Relaxed crystal structures

RbPd2P2 (Cmmm), relaxed in r2SCAN:
{"group": "Cmmm", "cell": {"a": 5.774, "b": 6.353, "c": 6.222}, "sites": [["Rb", "2a", 0, 0, 0], ["Pd", "4f", 0.25, 0.25, 0.5], ["P", "4l", 0, 0.5, 0.3185]]}

RbPd2S2 (I4/mmm), relaxed in r2SCAN:
{"group": "I4/mmm", "cell": {"a": 4.255, "c": 12.345}, "sites": [["Rb", "2a", 0, 0, 0], ["Pd", "4d", 0, 0.5, 0.25], ["S", "4e", 0, 0, 0.3449]]}

RaPd2P2 (I4/mmm), relaxed in r2SCAN:
{"group": "I4/mmm", "cell": {"a": 4.285, "c": 23.962}, "sites": [["Ra", "4e", 0, 0, 0.3788], ["Pd", "4c", 0, 0.5, 0], ["Pd", "4d", 0, 0.5, 0.25], ["P", "4e", 0, 0, 0.0497], ["P", "4e", 0, 0, 0.2038]]}

RaPd2P2 (P4/nmm), relaxed in r2SCAN:
{"group": "P4/nmm", "origin": 2, "cell": {"a": 4.471, "c": 10.887}, "sites": [["Ra", "2c", 0.25, 0.25, 0.2452], ["P", "2a", 0.75, 0.25, 0], ["Pd", "2c", 0.25, 0.25, 0.9202], ["Pd", "2b", 0.75, 0.25, 0.5], ["P", "2c", 0.25, 0.25, 0.5969]]}

SrPd2P2 (P4/nmm), relaxed in r2SCAN:
{"group": "P4/nmm", "origin": 2, "cell": {"a": 4.316, "c": 9.743}, "sites": [["Sr", "2c", 0.25, 0.25, 0.2453], ["P", "2a", 0.75, 0.25, 0], ["Pd", "2c", 0.25, 0.25, 0.8837], ["Pd", "2b", 0.75, 0.25, 0.5], ["P", "2c", 0.25, 0.25, 0.6319]]}
